Relaxed surfaces of TiBeSi (P63/mmc)

Miller indices refer to the conventional cell with roughly a = 3.6 Å, c = 6.8 Å. A slab's termination, or an adsorbate's site, needn't be the most stable one. Unless it was free, the lattice is the bulk crystal's, which may come from another functional.

A (10-12) slab (10 Be, 10 Si and 10 Ti atoms), relaxed in r2SCAN:
30
Lattice="3.6654 0 0 0 9.0763 0 0 0 24.5304" pbc="T T F"
Si 1.833 2.747 7.255
Be 0 7.513 7.42
Ti 1.833 0.038 7.862
Be 0 1.884 7.871
Ti 0 4.485 7.853
Si 1.833 6.48 7.867
Si 0 0.529 9.579
Be 1.833 5.108 9.587
Ti 1.833 2.466 9.984
Ti 0 6.981 9.973
Si 0 4.342 10.39
Be 1.833 8.889 10.407
Be 0 2.847 11.899
Si 1.833 7.379 11.882
Ti 0 0.195 12.265
Ti 1.833 4.733 12.265
Si 1.833 2.087 12.649
Be 0 6.619 12.632
Be 1.833 0.577 14.123
Si 0 5.124 14.14
Ti 1.833 7.001 14.546
Ti 0 2.485 14.557
Be 1.833 4.359 14.944
Si 0 8.937 14.952
Ti 1.833 0.352 16.668
Si 1.833 2.986 16.664
Ti 0 4.982 16.678
Be 0 7.582 16.66
Be 0 1.954 17.11
Si 1.833 6.719 17.276

A (11-24) slab (18 Be, 18 Si and 18 Ti atoms), relaxed in r2SCAN:
54
Lattice="6.3486 0 0 0 9.7885 0 0 0 24.4157" pbc="T T F"
Si 0.974 2.511 7.183
Si 5.374 7.405 7.183
Ti 6.193 0.055 7.473
Ti 0.156 4.949 7.473
Be 5.238 2.845 7.65
Be 1.111 7.74 7.65
Be 2.037 1.087 8.384
Be 4.312 5.981 8.384
Si 4.182 1.141 8.459
Si 2.167 6.035 8.459
Ti 3.002 3.511 8.634
Ti 3.347 8.405 8.634
Si 5.279 4.576 9.694
Si 1.07 9.47 9.694
Ti 0.06 2.163 9.837
Be 1.079 4.713 9.841
Ti 6.288 7.057 9.837
Be 5.27 9.607 9.841
Ti 3.124 0.839 10.947
Ti 3.225 5.733 10.947
Be 4.229 3.249 10.992
Si 2.104 3.274 11.032
Be 2.119 8.143 10.992
Si 4.245 8.168 11.032
Be 1.053 1.851 12.208
Si 5.27 1.851 12.208
Ti 0 4.298 12.208
Si 1.079 6.746 12.208
Be 5.295 6.746 12.208
Ti 0 9.193 12.208
Si 2.104 0.429 13.384
Be 4.229 0.454 13.423
Be 2.119 5.348 13.423
Si 4.245 5.323 13.384
Ti 3.124 2.864 13.469
Ti 3.225 7.758 13.469
Ti 0.06 1.54 14.579
Be 5.27 3.884 14.574
Ti 6.288 6.434 14.579
Be 1.079 8.778 14.574
Si 1.07 4.021 14.722
Si 5.279 8.915 14.722
Ti 3.002 0.191 15.781
Ti 3.347 5.086 15.781
Be 2.037 2.615 16.031
Si 4.182 2.562 15.957
Si 2.167 7.456 15.957
Be 4.312 7.51 16.031
Be 5.238 0.857 16.766
Be 1.111 5.751 16.766
Ti 6.193 3.648 16.943
Ti 0.156 8.542 16.943
Si 0.974 1.192 17.233
Si 5.374 6.086 17.233
